Relaxed structures from a DFT study of an adlayer of NO on Si-terminated tetragonal WSi2(112)

They can include metastable forms and reference structures, such as a clean host or a free molecule. Learned potentials proposed many of the starting structures, and made any amorphous part.

A slab (N6O6Si60W24), relaxed in rev-vdW-DF2 with the first 48 atoms held:
96
Lattice="12.8777 0 0 -3.2607 9.6582 0 0 0 25" pbc="T T F"
Si 3.079 3.092 6
Si 9.518 3.092 6
Si -0.154 6.311 6
Si 6.285 6.311 6
Si 3.051 9.531 6
Si 9.49 9.531 6
Si 5.51 2.3 6.67
Si 11.949 2.3 6.67
Si 2.276 5.519 6.67
Si 8.715 5.519 6.67
Si -0.957 8.739 6.67
Si 5.482 8.739 6.67
W 1.479 1.485 7.322
W 7.918 1.485 7.322
W 4.685 4.705 7.322
W 11.124 4.705 7.322
W 1.451 7.924 7.322
W 7.89 7.924 7.322
Si 3.887 0.671 7.973
Si 10.326 0.671 7.973
Si 0.654 3.89 7.973
Si 7.093 3.89 7.973
Si 3.86 7.109 7.973
Si 10.299 7.109 7.973
Si 3.085 3.098 8.643
Si 9.524 3.098 8.643
Si -0.148 6.317 8.643
Si 6.29 6.317 8.643
Si 3.057 9.537 8.643
Si 9.496 9.537 8.643
W 5.493 2.283 9.294
W 11.932 2.283 9.294
W 2.26 5.503 9.294
W 8.699 5.503 9.294
W -0.973 8.722 9.294
W 5.465 8.722 9.294
Si 1.462 1.468 9.946
Si 7.901 1.468 9.946
Si 4.668 4.688 9.946
Si 11.107 4.688 9.946
Si 1.435 7.907 9.946
Si 7.874 7.907 9.946
Si 3.893 0.676 10.616
Si 10.332 0.676 10.616
Si 0.66 3.896 10.616
Si 7.099 3.896 10.616
Si 3.866 7.115 10.616
Si 10.304 7.115 10.616
W 9.518 3.09 11.205
W 6.288 6.323 11.225
W 3.061 3.079 11.299
W -0.16 6.303 11.261
W 3.055 9.526 11.27
W 9.488 9.514 11.288
Si 11.898 2.293 11.929
Si 2.275 5.48 11.927
Si 5.44 8.744 11.945
Si 5.484 2.262 11.979
Si -0.956 8.686 11.979
Si 8.649 5.481 12.064
Si 7.953 1.543 12.516
Si 4.727 4.741 12.503
Si 11.102 4.721 12.49
Si 1.484 7.932 12.545
Si 7.938 7.941 12.575
Si 1.483 1.442 12.71
W 7.044 3.875 13.143
W 3.928 0.665 13.189
W 10.329 0.722 13.24
W 0.688 3.922 13.218
W 3.887 7.13 13.212
W 10.365 7.087 13.265
Si 12.644 0.061 13.901
Si 2.957 2.923 14.103
Si 2.926 9.34 14.124
Si -0.519 5.92 14.28
Si 2.113 5.841 14.436
Si 6.001 8.199 14.389
Si 5.554 2.312 14.512
Si 11.695 2.723 14.467
Si 8.657 5.169 14.608
Si 5.597 5.449 14.641
Si 8.666 2.391 14.669
N -2.494 8.476 14.664
Si -0.018 9.004 15.082
N 6.636 6.769 15.24
N 6.553 1.017 15.257
N 4.264 3.303 15.278
N 9.51 3.794 15.346
N 0.765 6.556 15.35
O 8.01 6.435 15.6
O 10.932 3.68 15.67
O -1.575 8.727 15.719
O 7.823 1.402 15.812
O 4.636 4.598 15.808
O 0.909 7.893 15.947

A slab (N8O8Si60W24), relaxed in rev-vdW-DF2 with the first 48 atoms held:
100
Lattice="12.8777 0 0 -3.2607 9.6582 0 0 0 25" pbc="T T F"
Si 3.079 3.092 6
Si 9.518 3.092 6
Si -0.154 6.311 6
Si 6.285 6.311 6
Si 3.051 9.531 6
Si 9.49 9.531 6
Si 5.51 2.3 6.67
Si 11.949 2.3 6.67
Si 2.276 5.519 6.67
Si 8.715 5.519 6.67
Si -0.957 8.739 6.67
Si 5.482 8.739 6.67
W 1.479 1.485 7.322
W 7.918 1.485 7.322
W 4.685 4.705 7.322
W 11.124 4.705 7.322
W 1.451 7.924 7.322
W 7.89 7.924 7.322
Si 3.887 0.671 7.973
Si 10.326 0.671 7.973
Si 0.654 3.89 7.973
Si 7.093 3.89 7.973
Si 3.86 7.109 7.973
Si 10.299 7.109 7.973
Si 3.085 3.098 8.643
Si 9.524 3.098 8.643
Si -0.148 6.317 8.643
Si 6.29 6.317 8.643
Si 3.057 9.537 8.643
Si 9.496 9.537 8.643
W 5.493 2.283 9.294
W 11.932 2.283 9.294
W 2.26 5.503 9.294
W 8.699 5.503 9.294
W -0.973 8.722 9.294
W 5.465 8.722 9.294
Si 1.462 1.468 9.946
Si 7.901 1.468 9.946
Si 4.668 4.688 9.946
Si 11.107 4.688 9.946
Si 1.435 7.907 9.946
Si 7.874 7.907 9.946
Si 3.893 0.676 10.616
Si 10.332 0.676 10.616
Si 0.66 3.896 10.616
Si 7.099 3.896 10.616
Si 3.866 7.115 10.616
Si 10.304 7.115 10.616
W 3.076 3.101 11.236
W -0.156 6.31 11.227
W 6.294 6.3 11.235
W 9.521 3.074 11.255
W 3.047 9.53 11.274
W 9.483 9.524 11.254
Si 11.931 2.245 12.022
Si 2.282 5.508 11.994
Si 8.697 5.523 12.038
Si -0.985 8.708 11.954
Si 5.478 8.651 12.039
Si 5.391 2.372 12.099
Si 1.506 1.519 12.522
Si 7.89 1.478 12.466
Si 11.142 4.715 12.468
Si 1.467 7.917 12.499
Si 7.948 7.922 12.627
Si 4.791 4.854 12.688
W 7.229 3.812 13.146
W 0.66 3.925 13.144
W 3.848 0.642 13.217
W 10.355 0.651 13.234
W 10.426 7.106 13.218
W 3.799 7.236 13.287
Si 2.792 9.388 14.044
Si -0.401 5.924 14.131
Si 9.154 2.673 14.17
O 5.766 4.837 14.322
Si 2.465 5.066 14.539
Si 12.316 0.02 14.61
Si 11.909 2.679 14.592
Si 5.354 2.176 14.663
Si 2.23 2.375 14.655
Si 8.858 5.395 14.707
Si -0.201 8.479 14.747
N -2.66 8.355 14.765
Si 8.866 0.076 15.039
N 4.944 7.236 15.01
Si 6.276 6.194 15.071
N 10.358 3.36 15.227
N 0.592 6.911 15.188
N 6.463 0.931 15.309
N 3.292 3.652 15.263
O 1.989 6.535 15.414
N -0.039 1.417 15.49
N 7.791 6.344 15.627
O 10.095 4.7 15.701
O -1.62 8.583 15.725
O 7.848 1.232 15.769
O 4.572 3.206 15.805
O 1.272 1.762 15.945
O 5.119 8.374 15.891

A slab (N8O8Si60W24), relaxed in rev-vdW-DF2 with the first 48 atoms held:
100
Lattice="12.8777 0 0 -3.2607 9.6582 0 0 0 25" pbc="T T F"
Si 3.079 3.092 6
Si 9.518 3.092 6
Si -0.154 6.311 6
Si 6.285 6.311 6
Si 3.051 9.531 6
Si 9.49 9.531 6
Si 5.51 2.3 6.67
Si 11.949 2.3 6.67
Si 2.276 5.519 6.67
Si 8.715 5.519 6.67
Si -0.957 8.739 6.67
Si 5.482 8.739 6.67
W 1.479 1.485 7.322
W 7.918 1.485 7.322
W 4.685 4.705 7.322
W 11.124 4.705 7.322
W 1.451 7.924 7.322
W 7.89 7.924 7.322
Si 3.887 0.671 7.973
Si 10.326 0.671 7.973
Si 0.654 3.89 7.973
Si 7.093 3.89 7.973
Si 3.86 7.109 7.973
Si 10.299 7.109 7.973
Si 3.085 3.098 8.643
Si 9.524 3.098 8.643
Si -0.148 6.317 8.643
Si 6.29 6.317 8.643
Si 3.057 9.537 8.643
Si 9.496 9.537 8.643
W 5.493 2.283 9.294
W 11.932 2.283 9.294
W 2.26 5.503 9.294
W 8.699 5.503 9.294
W -0.973 8.722 9.294
W 5.465 8.722 9.294
Si 1.462 1.468 9.946
Si 7.901 1.468 9.946
Si 4.668 4.688 9.946
Si 11.107 4.688 9.946
Si 1.435 7.907 9.946
Si 7.874 7.907 9.946
Si 3.893 0.676 10.616
Si 10.332 0.676 10.616
Si 0.66 3.896 10.616
Si 7.099 3.896 10.616
Si 3.866 7.115 10.616
Si 10.304 7.115 10.616
W 3.087 3.092 11.233
W 9.509 3.07 11.247
W -0.158 6.318 11.255
W 6.279 6.282 11.317
W 9.488 9.502 11.32
W 3.046 9.552 11.279
Si 8.719 5.462 11.91
Si 5.438 2.341 12.034
Si 11.945 2.256 12.005
Si 2.288 5.498 11.98
Si -0.956 8.728 11.963
Si 5.46 8.721 11.974
Si 7.898 1.525 12.503
Si 11.158 4.657 12.461
Si 1.481 7.918 12.517
Si 1.519 1.507 12.551
Si 4.726 4.748 12.713
Si 7.941 7.928 12.736
W 3.883 0.676 13.228
W 10.358 0.682 13.199
W 0.664 3.932 13.151
W 10.389 7.025 13.176
W 3.845 7.226 13.233
W 7.218 3.894 13.351
Si 6.521 6.437 13.906
Si 2.827 9.382 14.031
Si -0.371 5.965 14.106
Si 9.255 2.683 14.174
Si 12.478 0.125 14.419
Si 2.469 5.096 14.539
Si 5.377 2.259 14.637
Si 2.272 2.406 14.649
N -2.522 8.466 14.603
Si -0.906 2.687 14.651
Si 9.392 5.424 14.702
N 5.178 7.118 14.768
Si -0.035 8.599 14.854
N 7.611 5.423 14.954
Si 5.609 9.621 14.989
N 0.613 6.952 15.211
N 6.465 0.947 15.271
N 3.302 3.701 15.265
N 10.412 3.235 15.356
O 7.036 4.264 15.44
N 0.015 1.414 15.514
O 1.978 6.526 15.46
O 4.616 3.347 15.739
O -1.557 8.525 15.656
O 7.855 1.094 15.769
O 5.405 8.14 15.775
O 1.344 1.757 15.935
O 10.173 4.588 15.93

A slab (N8O8Si60W24), relaxed in rev-vdW-DF2 with the first 48 atoms held:
100
Lattice="12.8777 0 0 -3.2607 9.6582 0 0 0 25" pbc="T T F"
Si 3.079 3.092 6
Si 9.518 3.092 6
Si -0.154 6.311 6
Si 6.285 6.311 6
Si 3.051 9.531 6
Si 9.49 9.531 6
Si 5.51 2.3 6.67
Si 11.949 2.3 6.67
Si 2.276 5.519 6.67
Si 8.715 5.519 6.67
Si -0.957 8.739 6.67
Si 5.482 8.739 6.67
W 1.479 1.485 7.322
W 7.918 1.485 7.322
W 4.685 4.705 7.322
W 11.124 4.705 7.322
W 1.451 7.924 7.322
W 7.89 7.924 7.322
Si 3.887 0.671 7.973
Si 10.326 0.671 7.973
Si 0.654 3.89 7.973
Si 7.093 3.89 7.973
Si 3.86 7.109 7.973
Si 10.299 7.109 7.973
Si 3.085 3.098 8.643
Si 9.524 3.098 8.643
Si -0.148 6.317 8.643
Si 6.29 6.317 8.643
Si 3.057 9.537 8.643
Si 9.496 9.537 8.643
W 5.493 2.283 9.294
W 11.932 2.283 9.294
W 2.26 5.503 9.294
W 8.699 5.503 9.294
W -0.973 8.722 9.294
W 5.465 8.722 9.294
Si 1.462 1.468 9.946
Si 7.901 1.468 9.946
Si 4.668 4.688 9.946
Si 11.107 4.688 9.946
Si 1.435 7.907 9.946
Si 7.874 7.907 9.946
Si 3.893 0.676 10.616
Si 10.332 0.676 10.616
Si 0.66 3.896 10.616
Si 7.099 3.896 10.616
Si 3.866 7.115 10.616
Si 10.304 7.115 10.616
W 3.07 3.098 11.226
W -0.145 6.309 11.236
W 6.284 6.306 11.242
W 9.516 3.07 11.268
W 3.051 9.531 11.291
W 9.489 9.52 11.273
Si 11.946 2.247 12.006
Si 2.278 5.503 11.986
Si 8.686 5.509 12.033
Si -0.968 8.71 11.956
Si 5.409 2.366 12.117
Si 5.485 8.657 12.056
Si 1.52 1.508 12.536
Si 7.869 1.529 12.517
Si 11.138 4.695 12.465
Si 4.707 4.784 12.533
Si 1.509 7.891 12.526
Si 7.936 7.939 12.621
W 0.662 3.918 13.146
W 3.87 0.634 13.229
W 10.334 0.709 13.226
W 7.147 3.928 13.181
W 10.421 7.081 13.187
W 3.873 7.171 13.322
Si 9.261 2.91 14.019
Si 2.88 9.386 13.972
Si -0.397 5.912 14.119
Si 2.499 5.081 14.535
Si 12.3 0.076 14.582
Si 11.906 2.703 14.625
Si 2.133 2.411 14.684
Si -0.216 8.436 14.703
N -2.64 8.463 14.672
O 6.259 4.691 14.77
Si 5.038 1.926 14.928
Si 9.206 5.713 14.96
N 5.122 7.17 15
Si 8.857 0.123 15.051
N 0.585 6.891 15.201
N 6.477 0.967 15.26
N 10.381 3.41 15.272
N 3.213 3.639 15.324
Si 6.513 6.19 15.283
N -0.101 1.434 15.55
O 1.964 6.503 15.463
O -1.636 8.594 15.677
N 8.012 6.568 15.801
O 7.777 1.192 15.854
O 4.497 3.183 15.913
O 10.21 4.691 15.913
O 5.24 8.353 15.866
O 1.236 1.75 15.976

A slab (N8O8Si60W24), relaxed in rev-vdW-DF2 with the first 48 atoms held:
100
Lattice="12.8777 0 0 -3.2607 9.6582 0 0 0 25" pbc="T T F"
Si 3.079 3.092 6
Si 9.518 3.092 6
Si -0.154 6.311 6
Si 6.285 6.311 6
Si 3.051 9.531 6
Si 9.49 9.531 6
Si 5.51 2.3 6.67
Si 11.949 2.3 6.67
Si 2.276 5.519 6.67
Si 8.715 5.519 6.67
Si -0.957 8.739 6.67
Si 5.482 8.739 6.67
W 1.479 1.485 7.322
W 7.918 1.485 7.322
W 4.685 4.705 7.322
W 11.124 4.705 7.322
W 1.451 7.924 7.322
W 7.89 7.924 7.322
Si 3.887 0.671 7.973
Si 10.326 0.671 7.973
Si 0.654 3.89 7.973
Si 7.093 3.89 7.973
Si 3.86 7.109 7.973
Si 10.299 7.109 7.973
Si 3.085 3.098 8.643
Si 9.524 3.098 8.643
Si -0.148 6.317 8.643
Si 6.29 6.317 8.643
Si 3.057 9.537 8.643
Si 9.496 9.537 8.643
W 5.493 2.283 9.294
W 11.932 2.283 9.294
W 2.26 5.503 9.294
W 8.699 5.503 9.294
W -0.973 8.722 9.294
W 5.465 8.722 9.294
Si 1.462 1.468 9.946
Si 7.901 1.468 9.946
Si 4.668 4.688 9.946
Si 11.107 4.688 9.946
Si 1.435 7.907 9.946
Si 7.874 7.907 9.946
Si 3.893 0.676 10.616
Si 10.332 0.676 10.616
Si 0.66 3.896 10.616
Si 7.099 3.896 10.616
Si 3.866 7.115 10.616
Si 10.304 7.115 10.616
W 3.066 3.091 11.239
W 9.52 3.093 11.227
W 6.288 6.3 11.241
W -0.146 6.296 11.318
W 3.038 9.534 11.28
W 9.493 9.52 11.307
Si 2.331 5.483 11.912
Si 8.742 5.5 11.916
Si -0.944 8.754 11.944
Si 5.466 2.32 11.995
Si 11.876 2.291 11.994
Si 5.458 8.736 11.969
Si 1.504 1.516 12.548
Si 7.922 1.539 12.478
Si 4.737 4.73 12.598
Si 11.19 4.692 12.61
Si 7.884 7.867 12.696
Si 1.525 8.021 12.675
W 3.901 0.763 13.232
W 7.177 3.956 13.2
W 3.9 7.078 13.167
W 10.322 7.096 13.231
W 10.297 0.738 13.256
W 0.715 3.793 13.258
Si 0.111 6.56 13.818
Si 6.169 6.662 13.906
Si 9.423 9.275 13.933
Si 5.827 0.112 14.549
Si 8.918 2.586 14.475
Si 12 2.427 14.616
Si 5.568 2.669 14.642
Si 9.247 5.183 14.625
N 0.962 5.299 14.639
N 3.899 8.631 14.618
Si 2.444 2.519 14.695
N 6.998 5.357 14.708
N -1.16 7.282 14.712
N 11.903 0.747 14.915
Si 2.954 5.513 14.916
Si 5.429 9.569 15.001
Si 2.626 0.054 15.146
N 3.403 3.851 15.29
N 9.88 3.72 15.407
N 6.45 1.391 15.543
O 7.967 1.432 15.668
O 7.972 5.64 15.693
O 11.218 3.378 15.785
O 4.71 3.552 15.813
O -1.059 8.229 15.799
O 1.57 5.666 15.929
O 2.078 1.366 15.964
O 4.642 8.448 16

A slab (N9O9Si60W24), relaxed in rev-vdW-DF2 with the first 48 atoms held:
102
Lattice="12.8777 0 0 -3.2607 9.6582 0 0 0 25" pbc="T T F"
Si 3.079 3.092 6
Si 9.518 3.092 6
Si -0.154 6.311 6
Si 6.285 6.311 6
Si 3.051 9.531 6
Si 9.49 9.531 6
Si 5.51 2.3 6.67
Si 11.949 2.3 6.67
Si 2.276 5.519 6.67
Si 8.715 5.519 6.67
Si -0.957 8.739 6.67
Si 5.482 8.739 6.67
W 1.479 1.485 7.322
W 7.918 1.485 7.322
W 4.685 4.705 7.322
W 11.124 4.705 7.322
W 1.451 7.924 7.322
W 7.89 7.924 7.322
Si 3.887 0.671 7.973
Si 10.326 0.671 7.973
Si 0.654 3.89 7.973
Si 7.093 3.89 7.973
Si 3.86 7.109 7.973
Si 10.299 7.109 7.973
Si 3.085 3.098 8.643
Si 9.524 3.098 8.643
Si -0.148 6.317 8.643
Si 6.29 6.317 8.643
Si 3.057 9.537 8.643
Si 9.496 9.537 8.643
W 5.493 2.283 9.294
W 11.932 2.283 9.294
W 2.26 5.503 9.294
W 8.699 5.503 9.294
W -0.973 8.722 9.294
W 5.465 8.722 9.294
Si 1.462 1.468 9.946
Si 7.901 1.468 9.946
Si 4.668 4.688 9.946
Si 11.107 4.688 9.946
Si 1.435 7.907 9.946
Si 7.874 7.907 9.946
Si 3.893 0.676 10.616
Si 10.332 0.676 10.616
Si 0.66 3.896 10.616
Si 7.099 3.896 10.616
Si 3.866 7.115 10.616
Si 10.304 7.115 10.616
W 9.459 9.537 11.203
W 3.104 3.075 11.278
W 9.514 3.087 11.266
W -0.132 6.287 11.341
W 6.286 6.31 11.261
W 3.032 9.531 11.293
Si 11.977 2.284 11.948
Si 5.491 2.266 12.016
Si 2.356 5.412 12.001
Si 8.7 5.525 11.964
Si 5.447 8.71 11.986
Si -1.064 8.771 11.982
Si 1.616 7.78 12.353
Si 1.477 1.446 12.506
Si 7.956 1.548 12.633
Si 4.798 4.713 12.581
Si 7.921 7.984 12.555
Si 11.171 4.683 12.715
W 3.874 0.652 13.226
W 10.323 0.7 13.169
W 0.757 3.837 13.23
W 7.156 3.915 13.229
W 10.324 7.174 13.219
W 3.921 7.121 13.305
Si 9.554 3.465 13.926
Si -0.095 6.836 13.927
Si 2.919 2.819 13.977
Si 2.567 8.946 14.397
Si 5.656 2.058 14.614
N 10.456 2.115 14.557
N 0.671 5.423 14.589
Si 6.016 6.551 14.554
N 0.793 8.382 14.615
N 7.196 5.345 14.744
Si 5.41 9.128 14.678
Si 8.499 9.135 14.729
Si 3.05 5.351 14.841
Si 0.078 2.27 15.135
N 9.891 6.546 15.097
Si -1.792 8.619 15.058
O -0.187 9.344 15.206
N 0.433 0.346 15.318
N 6.44 0.625 15.341
N 3.7 3.714 15.27
O 11.319 2.208 15.647
Si 8.734 5.258 15.567
N 6.391 7.922 15.551
O 5.019 3.296 15.675
O 1.579 5.512 15.708
O 7.792 0.404 15.816
O 7.734 8.261 15.979
O -2.347 7.367 16.132
O 0.739 1.423 16.426
O 9.037 4.39 16.802

A slab (N9O9Si60W24), relaxed in rev-vdW-DF2 with the first 48 atoms held:
102
Lattice="12.8777 0 0 -3.2607 9.6582 0 0 0 25" pbc="T T F"
Si 3.079 3.092 6
Si 9.518 3.092 6
Si -0.154 6.311 6
Si 6.285 6.311 6
Si 3.051 9.531 6
Si 9.49 9.531 6
Si 5.51 2.3 6.67
Si 11.949 2.3 6.67
Si 2.276 5.519 6.67
Si 8.715 5.519 6.67
Si -0.957 8.739 6.67
Si 5.482 8.739 6.67
W 1.479 1.485 7.322
W 7.918 1.485 7.322
W 4.685 4.705 7.322
W 11.124 4.705 7.322
W 1.451 7.924 7.322
W 7.89 7.924 7.322
Si 3.887 0.671 7.973
Si 10.326 0.671 7.973
Si 0.654 3.89 7.973
Si 7.093 3.89 7.973
Si 3.86 7.109 7.973
Si 10.299 7.109 7.973
Si 3.085 3.098 8.643
Si 9.524 3.098 8.643
Si -0.148 6.317 8.643
Si 6.29 6.317 8.643
Si 3.057 9.537 8.643
Si 9.496 9.537 8.643
W 5.493 2.283 9.294
W 11.932 2.283 9.294
W 2.26 5.503 9.294
W 8.699 5.503 9.294
W -0.973 8.722 9.294
W 5.465 8.722 9.294
Si 1.462 1.468 9.946
Si 7.901 1.468 9.946
Si 4.668 4.688 9.946
Si 11.107 4.688 9.946
Si 1.435 7.907 9.946
Si 7.874 7.907 9.946
Si 3.893 0.676 10.616
Si 10.332 0.676 10.616
Si 0.66 3.896 10.616
Si 7.099 3.896 10.616
Si 3.866 7.115 10.616
Si 10.304 7.115 10.616
W 3.085 3.098 11.231
W 9.511 3.049 11.266
W -0.162 6.322 11.257
W 9.498 9.507 11.263
W 3.04 9.553 11.284
W 6.303 6.324 11.409
Si 8.744 5.431 11.937
Si -0.959 8.771 11.925
Si 5.439 2.354 12.021
Si 2.266 5.492 11.981
Si 5.406 8.728 11.965
Si 11.934 2.188 12.056
Si 1.532 1.51 12.533
Si 7.866 1.517 12.547
Si 11.183 4.637 12.471
Si 8.137 7.849 12.548
Si 1.456 7.929 12.514
Si 4.719 4.746 12.709
W 3.892 0.692 13.214
W 0.659 3.894 13.173
W 10.462 7.017 13.161
W 10.313 0.604 13.271
W 7.203 3.927 13.332
W 3.773 7.222 13.264
Si 9.326 2.794 14.007
Si 2.83 9.425 14.026
Si 6.355 6.675 14.052
Si -0.36 5.92 14.156
N 7.336 8.197 14.177
Si 2.485 5.046 14.514
N -2.348 8.514 14.505
Si 5.334 2.28 14.631
Si 2.247 2.356 14.684
Si 11.989 2.613 14.69
Si 9.298 5.454 14.657
Si 9.122 9.607 14.763
N 7.492 5.513 14.883
N 4.925 7.164 14.929
Si 0.101 8.62 14.878
Si 8.794 0.171 15.151
N 0.678 6.95 15.201
N 6.422 0.996 15.295
N 10.399 3.234 15.309
N 3.267 3.669 15.296
O 6.953 4.331 15.378
O 2.058 6.53 15.368
O 8.114 8.356 15.422
N 0.001 1.372 15.613
O -1.428 8.46 15.617
O 4.585 3.329 15.763
O 5.071 8.346 15.79
O 7.739 1.247 15.906
O 10.127 4.593 15.858
O 1.36 1.69 15.991

A slab (N9O9Si60W24), relaxed in rev-vdW-DF2 with the first 48 atoms held:
102
Lattice="12.8777 0 0 -3.2607 9.6582 0 0 0 25" pbc="T T F"
Si 3.079 3.092 6
Si 9.518 3.092 6
Si -0.154 6.311 6
Si 6.285 6.311 6
Si 3.051 9.531 6
Si 9.49 9.531 6
Si 5.51 2.3 6.67
Si 11.949 2.3 6.67
Si 2.276 5.519 6.67
Si 8.715 5.519 6.67
Si -0.957 8.739 6.67
Si 5.482 8.739 6.67
W 1.479 1.485 7.322
W 7.918 1.485 7.322
W 4.685 4.705 7.322
W 11.124 4.705 7.322
W 1.451 7.924 7.322
W 7.89 7.924 7.322
Si 3.887 0.671 7.973
Si 10.326 0.671 7.973
Si 0.654 3.89 7.973
Si 7.093 3.89 7.973
Si 3.86 7.109 7.973
Si 10.299 7.109 7.973
Si 3.085 3.098 8.643
Si 9.524 3.098 8.643
Si -0.148 6.317 8.643
Si 6.29 6.317 8.643
Si 3.057 9.537 8.643
Si 9.496 9.537 8.643
W 5.493 2.283 9.294
W 11.932 2.283 9.294
W 2.26 5.503 9.294
W 8.699 5.503 9.294
W -0.973 8.722 9.294
W 5.465 8.722 9.294
Si 1.462 1.468 9.946
Si 7.901 1.468 9.946
Si 4.668 4.688 9.946
Si 11.107 4.688 9.946
Si 1.435 7.907 9.946
Si 7.874 7.907 9.946
Si 3.893 0.676 10.616
Si 10.332 0.676 10.616
Si 0.66 3.896 10.616
Si 7.099 3.896 10.616
Si 3.866 7.115 10.616
Si 10.304 7.115 10.616
W 3.079 3.112 11.224
W -0.151 6.286 11.213
W 9.48 9.524 11.207
W 9.527 3.08 11.272
W 3.045 9.531 11.256
W 6.294 6.338 11.4
Si 5.459 2.356 12.007
Si 8.782 5.444 11.95
Si 2.233 5.509 11.98
Si -0.958 8.735 11.986
Si 5.398 8.762 11.955
Si 11.937 2.203 12.055
Si 1.531 1.52 12.534
Si 7.873 1.524 12.516
Si 1.405 7.93 12.543
Si 11.255 4.715 12.577
Si 8.157 7.89 12.554
Si 4.727 4.728 12.654
W 3.91 0.728 13.12
W 10.454 7.066 13.149
W 3.764 7.215 13.248
W 10.195 0.653 13.314
W 0.73 3.868 13.279
W 7.19 3.932 13.305
Si 9.275 2.845 14.041
Si 6.322 6.679 13.966
N 7.278 8.217 14.141
Si 2.632 9.251 14.176
Si 2.844 4.906 14.477
Si 5.417 2.164 14.591
N -2.275 8.728 14.647
Si 2.464 2.281 14.73
N 0.594 5.446 14.722
Si 9.257 5.606 14.669
Si -0.503 6.75 14.674
Si -0.917 2.748 14.76
N 7.459 5.548 14.822
N 4.912 7.156 14.892
Si -0.709 9.405 15.017
Si 8.571 0.127 15.119
N 11.67 1.111 15.07
Si 9.163 9.322 15.108
N 6.418 0.878 15.318
N 10.371 3.411 15.284
O 6.866 4.404 15.327
N 3.467 3.548 15.422
O 8.028 8.15 15.427
O 1.738 5.657 15.554
O -0.055 7.984 15.686
O 4.762 3.122 15.832
O 5.061 8.265 15.809
O 2.133 1.106 15.927
O 10.037 4.696 15.873
O 7.651 1.105 16.116

A slab (N10O10Si60W24), relaxed in rev-vdW-DF2 with the first 48 atoms held:
104
Lattice="12.8777 0 0 -3.2607 9.6582 0 0 0 25" pbc="T T F"
Si 3.079 3.092 6
Si 9.518 3.092 6
Si -0.154 6.311 6
Si 6.285 6.311 6
Si 3.051 9.531 6
Si 9.49 9.531 6
Si 5.51 2.3 6.67
Si 11.949 2.3 6.67
Si 2.276 5.519 6.67
Si 8.715 5.519 6.67
Si -0.957 8.739 6.67
Si 5.482 8.739 6.67
W 1.479 1.485 7.322
W 7.918 1.485 7.322
W 4.685 4.705 7.322
W 11.124 4.705 7.322
W 1.451 7.924 7.322
W 7.89 7.924 7.322
Si 3.887 0.671 7.973
Si 10.326 0.671 7.973
Si 0.654 3.89 7.973
Si 7.093 3.89 7.973
Si 3.86 7.109 7.973
Si 10.299 7.109 7.973
Si 3.085 3.098 8.643
Si 9.524 3.098 8.643
Si -0.148 6.317 8.643
Si 6.29 6.317 8.643
Si 3.057 9.537 8.643
Si 9.496 9.537 8.643
W 5.493 2.283 9.294
W 11.932 2.283 9.294
W 2.26 5.503 9.294
W 8.699 5.503 9.294
W -0.973 8.722 9.294
W 5.465 8.722 9.294
Si 1.462 1.468 9.946
Si 7.901 1.468 9.946
Si 4.668 4.688 9.946
Si 11.107 4.688 9.946
Si 1.435 7.907 9.946
Si 7.874 7.907 9.946
Si 3.893 0.676 10.616
Si 10.332 0.676 10.616
Si 0.66 3.896 10.616
Si 7.099 3.896 10.616
Si 3.866 7.115 10.616
Si 10.304 7.115 10.616
W -0.162 6.289 11.184
W 6.294 6.308 11.23
W 3.072 3.075 11.312
W 9.542 3.084 11.334
W 9.501 9.538 11.274
W 3.057 9.574 11.277
Si 11.962 2.253 11.94
Si 2.232 5.546 11.941
Si 5.449 8.76 11.919
Si 5.509 2.296 11.973
Si 8.695 5.506 11.974
Si -0.952 8.662 11.959
Si 11.171 4.748 12.454
Si 1.537 1.459 12.593
Si 7.966 1.504 12.629
Si 7.904 7.932 12.554
Si 4.608 4.66 12.718
Si 1.27 7.732 12.903
W 3.877 7.202 13.1
W 3.95 0.595 13.213
W 10.373 0.639 13.22
W 10.281 7.154 13.177
W 0.701 3.844 13.267
W 7.152 3.93 13.287
Si 6.102 6.285 13.7
Si 2.845 9.285 14.024
Si 2.937 3.221 14.097
Si 9.453 3.5 14.134
Si 9.234 9.28 14.113
N 4.083 4.549 14.543
Si -0.949 5.575 14.546
N 10.332 2.034 14.606
N 0.537 6.839 14.608
Si -1.092 8.731 14.579
Si 5.426 8.795 14.603
N 3.892 1.862 14.699
Si 1.773 5.55 14.82
O 3.421 5.908 14.903
O 9.499 6.034 15.032
N 10.334 4.782 15.096
N 6.884 6.852 15.136
Si -0.068 2.493 15.18
N 0.881 0.118 15.284
N 7.327 0.073 15.255
Si 6.433 2.458 15.285
Si 7.878 5.441 15.272
N 0.083 4.283 15.49
O 0.094 7.888 15.56
O 4.837 2.088 15.721
O 11.238 2.18 15.701
O 6.346 7.964 15.83
N 6.643 4.083 15.894
O 7.432 1.316 15.995
O 0.957 1.419 15.987
O 1.285 4.795 16.235
O 7.966 4.402 16.57
